Relaxed surfaces of ZrCr4N5 (I4/m)

Miller indices refer to the conventional cell with roughly a = 6.7 Å, c = 4.3 Å. A slab's termination, or an adsorbate's site, needn't be the most stable one. Unless it was free, the lattice is the bulk crystal's, which may come from another functional.

A (001) slab (40 Cr, 50 N and 10 Zr atoms), relaxed in r2SCAN:
100
Lattice="9.4735 0 0 -0.0334 9.4675 0 0 0 23.645" pbc="T T F"
N 0 0 7.484
Zr 4.737 0 7.537
Cr 8.482 1.903 7.55
Cr 5.712 2.83 7.55
Zr -0.017 4.734 7.537
N 4.72 4.734 7.484
Cr 3.728 6.637 7.55
Cr 0.958 7.564 7.55
Cr 1.915 0.986 7.562
N 6.678 0.969 7.551
N 3.776 1.97 7.561
N 0.944 2.764 7.561
Cr 2.805 3.747 7.562
N 7.515 3.765 7.551
N 1.925 5.702 7.551
Cr 6.635 5.72 7.562
N 8.496 6.703 7.561
N 5.665 7.498 7.561
N 2.762 8.499 7.551
Cr 7.525 8.481 7.562
Zr 0 0 9.626
N 4.737 0 9.615
Cr 6.696 0.984 9.641
Cr 7.497 3.75 9.641
N -0.017 4.734 9.615
Zr 4.72 4.734 9.626
Cr 1.943 5.718 9.641
Cr 2.744 8.484 9.641
N 1.956 0.974 9.666
Cr 3.737 1.907 9.662
N 8.499 1.986 9.654
N 5.695 2.748 9.654
Cr 0.983 2.826 9.662
N 2.764 3.76 9.666
N 6.676 5.707 9.666
Cr 8.457 6.641 9.662
N 3.745 6.72 9.654
N 0.941 7.481 9.654
Cr 5.703 7.56 9.662
N 7.484 8.494 9.666
N 0 0 11.823
Zr 4.737 0 11.823
Cr 1.947 0.986 11.823
N 6.686 0.968 11.823
Cr 8.472 1.911 11.823
N 3.773 1.985 11.823
N 0.948 2.749 11.823
Cr 5.721 2.822 11.823
Cr 2.774 3.748 11.823
N 7.508 3.765 11.823
Zr -0.017 4.734 11.823
N 4.72 4.734 11.823
N 1.932 5.702 11.823
Cr 6.667 5.72 11.823
Cr 3.719 6.645 11.823
N 8.493 6.719 11.823
N 5.668 7.482 11.823
Cr 0.968 7.556 11.823
N 2.754 8.499 11.823
Cr 7.494 8.482 11.823
Zr 0 0 14.019
N 4.737 0 14.03
N 1.956 0.974 13.979
Cr 6.696 0.984 14.004
Cr 3.737 1.907 13.983
N 8.499 1.986 13.991
N 5.695 2.748 13.991
Cr 0.983 2.826 13.983
Cr 7.497 3.75 14.004
N 2.764 3.76 13.979
N -0.017 4.734 14.03
Zr 4.72 4.734 14.019
Cr 1.943 5.718 14.004
N 6.676 5.707 13.979
Cr 8.457 6.641 13.983
N 3.745 6.72 13.991
N 0.941 7.481 13.991
Cr 5.703 7.56 13.983
Cr 2.744 8.484 14.004
N 7.484 8.494 13.979
Zr 4.737 0 16.108
Cr 1.915 0.986 16.083
N 6.678 0.969 16.094
Cr 8.482 1.903 16.095
N 3.776 1.97 16.084
N 0.944 2.764 16.084
Cr 5.712 2.83 16.095
Cr 2.805 3.747 16.083
N 7.515 3.765 16.094
Zr -0.017 4.734 16.108
N 1.925 5.702 16.094
Cr 6.635 5.72 16.083
Cr 3.728 6.637 16.095
N 8.496 6.703 16.084
N 5.665 7.498 16.084
Cr 0.958 7.564 16.095
N 2.762 8.499 16.094
Cr 7.525 8.481 16.083
N 0 0 16.161
N 4.72 4.734 16.161

A (310) slab (24 Cr, 30 N and 6 Zr atoms), relaxed in r2SCAN:
60
Lattice="4.3225 0 0 2.1613 10.5754 0 0 0 25.7799" pbc="T T F"
Cr 2.161 0.001 7.344
Cr 4.323 2.008 7.416
N 2.161 10.486 7.478
N 2.161 2.056 7.578
Zr 2.161 4.203 7.593
N 4.323 4.217 7.599
N 2.161 6.409 7.56
Cr 4.323 6.46 7.636
N 4.323 8.458 7.648
Cr 2.161 8.434 7.655
Zr 4.323 0.038 9.597
N 4.323 6.316 9.579
Cr 2.161 6.382 9.642
Cr 2.161 2.138 9.67
N 2.161 4.233 9.718
Cr 4.323 4.163 9.702
N 2.161 8.394 9.664
Cr 4.323 8.427 9.663
N 4.323 2.173 9.797
N 4.323 10.571 9.837
N 2.161 2.096 11.778
Cr 4.323 2.134 11.822
Cr 2.161 4.149 11.817
N 4.323 4.16 11.85
N 2.161 6.333 11.791
Zr 4.323 6.35 11.797
Cr 2.161 8.544 11.812
N 4.323 8.521 11.797
N 4.323 0.019 11.945
Cr 4.323 10.532 11.868
N 2.161 8.425 13.835
N 2.161 4.284 13.93
Cr 4.323 8.488 13.912
Zr 2.161 2.094 13.983
N 4.323 2.111 13.989
Cr 4.323 4.294 13.963
Cr 2.161 6.309 13.958
N 4.323 6.348 14.002
Cr 2.161 10.475 13.968
N 4.323 10.499 13.983
N 4.323 8.448 15.943
N 2.161 6.271 15.983
Cr 2.161 0.016 16.117
N 4.323 0.05 16.116
Cr 4.323 2.062 16.139
N 4.323 4.211 16.062
Cr 2.161 4.281 16.078
Cr 4.323 6.306 16.11
N 2.161 2.128 16.201
Zr 2.161 8.406 16.182
Cr 4.323 0.01 18.125
Cr 2.161 1.984 18.144
N 4.323 10.561 18.131
N 4.323 2.035 18.22
N 2.161 4.227 18.181
Zr 4.323 4.241 18.187
N 4.323 6.388 18.202
N 2.161 8.533 18.301
Cr 2.161 6.435 18.364
Cr 4.323 8.442 18.436

A (100) slab (32 Cr, 40 N and 8 Zr atoms), relaxed in r2SCAN with the first 32 atoms held:
80
Lattice="4.3225 0 0 0 13.3697 0 0 0 27.8507" pbc="T T F"
Zr 0 6.681 11.554
N 2.161 6.681 11.554
Zr 0 13.365 11.554
N 2.161 13.365 11.554
Cr 2.161 4.601 12.235
Cr 2.161 11.285 12.235
N 0 4.615 12.254
N 0 11.3 12.254
N 2.161 2.613 12.821
N 2.161 9.298 12.821
Cr 0 2.695 12.858
Cr 0 9.38 12.858
Cr 2.161 0.637 13.605
N 0 0.719 13.642
Cr 2.161 7.322 13.605
N 0 7.404 13.642
Cr 0 5.416 14.228
N 2.161 5.402 14.208
Cr 0 12.101 14.228
N 2.161 12.086 14.208
N 0 3.336 14.909
Zr 2.161 3.336 14.909
N 0 10.021 14.909
Zr 2.161 10.021 14.909
Cr 0 1.256 15.589
N 2.161 1.271 15.609
Cr 0 7.941 15.589
N 2.161 7.956 15.609
N 0 5.953 16.175
Cr 2.161 6.035 16.212
N 0 12.638 16.175
Cr 2.161 12.72 16.212
Cr 0 5.34 7.573
N 2.161 5.338 7.584
Cr 0 12.025 7.573
N 2.161 12.023 7.584
N 0 3.265 8.231
Zr 2.161 3.306 8.223
N 0 9.95 8.231
Zr 2.161 9.991 8.223
Cr 0 1.235 8.787
Cr 0 7.92 8.787
N 2.161 1.291 8.954
N 2.161 7.976 8.954
Cr 2.161 6.08 9.407
Cr 2.161 12.765 9.407
N 0 5.931 9.464
N 0 12.616 9.464
Cr 0 3.968 10.23
N 2.161 4.003 10.238
Cr 0 10.653 10.23
N 2.161 10.688 10.238
Cr 2.161 2.042 10.847
Cr 2.161 8.727 10.847
N 0 2.069 10.936
N 0 8.754 10.936
Cr 0 4.01 16.942
Cr 0 10.695 16.942
N 2.161 4.062 16.987
N 2.161 10.747 16.987
Cr 2.161 2.026 17.581
N 0 2.071 17.569
Cr 2.161 8.711 17.581
N 0 8.756 17.569
N 2.161 6.66 18.176
N 2.161 13.344 18.176
Zr 0 0.019 18.557
Zr 0 6.704 18.556
N 0 4.647 18.911
Cr 2.161 4.601 18.857
N 0 11.332 18.911
Cr 2.161 11.286 18.857
Cr 0 2.769 19.428
Cr 0 9.454 19.427
N 2.161 2.725 19.47
N 2.161 9.409 19.469
N 0 1.031 20.374
N 0 7.716 20.373
Cr 2.161 1.153 20.579
Cr 2.161 7.838 20.579

A (112) slab (24 Cr, 30 N and 6 Zr atoms), relaxed in r2SCAN:
60
Lattice="5.2038 0 0 0.0304 9.4735 0 0 0 26.4803" pbc="T T F"
N 2.682 3.577 7.68
Cr 2.802 8.452 7.791
N 3.548 6.756 8.023
Cr 3.5 1.96 8.195
Zr 4.228 4.779 8.232
N 4.304 0.005 8.311
N 5.164 2.786 8.818
Cr 0.072 7.522 8.783
Cr 0.855 0.995 9.156
N 0.883 5.685 9.225
Cr 1.647 3.752 9.334
N 1.675 8.542 9.431
Cr 2.511 6.667 9.797
N 2.517 1.956 9.935
N 3.46 4.766 10.204
Zr 3.478 9.464 10.359
Cr 4.319 2.792 10.675
N 4.311 7.525 10.791
Cr 5.174 5.737 11.024
N 0.003 0.975 11.177
N 0.707 3.773 11.451
Cr 0.809 8.481 11.512
N 1.666 6.704 11.835
Cr 1.605 1.963 11.881
Zr 2.521 4.746 12.199
N 2.502 0.013 12.305
N 3.398 2.794 12.661
Cr 3.435 7.522 12.683
Cr 4.236 1.001 13.075
N 4.318 5.705 13.083
Cr 5.108 3.757 13.405
N 5.057 8.527 13.396
N 0.743 1.964 13.818
Cr 0.736 6.71 13.796
N 1.639 4.745 14.175
Zr 1.62 0.012 14.28
Cr 2.536 2.795 14.598
N 2.505 7.527 14.644
N 3.434 0.985 15.028
Cr 3.362 5.751 14.967
N 4.138 3.783 15.302
Cr 4.201 8.495 15.455
N 5.064 6.707 15.688
Cr 5.026 1.966 15.804
Zr 0.693 4.767 16.121
N 0.712 9.466 16.275
N 1.623 2.803 16.545
Cr 1.661 7.565 16.682
N 2.496 5.69 17.048
Cr 2.494 1.006 17.146
Cr 3.286 3.763 17.323
N 3.288 8.546 17.254
N 4.181 1.972 17.662
Cr 4.099 6.71 17.696
N 5.041 4.754 18.168
Zr 5.147 9.453 18.247
Cr 0.641 2.799 18.285
N 0.623 7.476 18.457
Cr 1.37 5.779 18.688
N 1.459 1.182 18.799
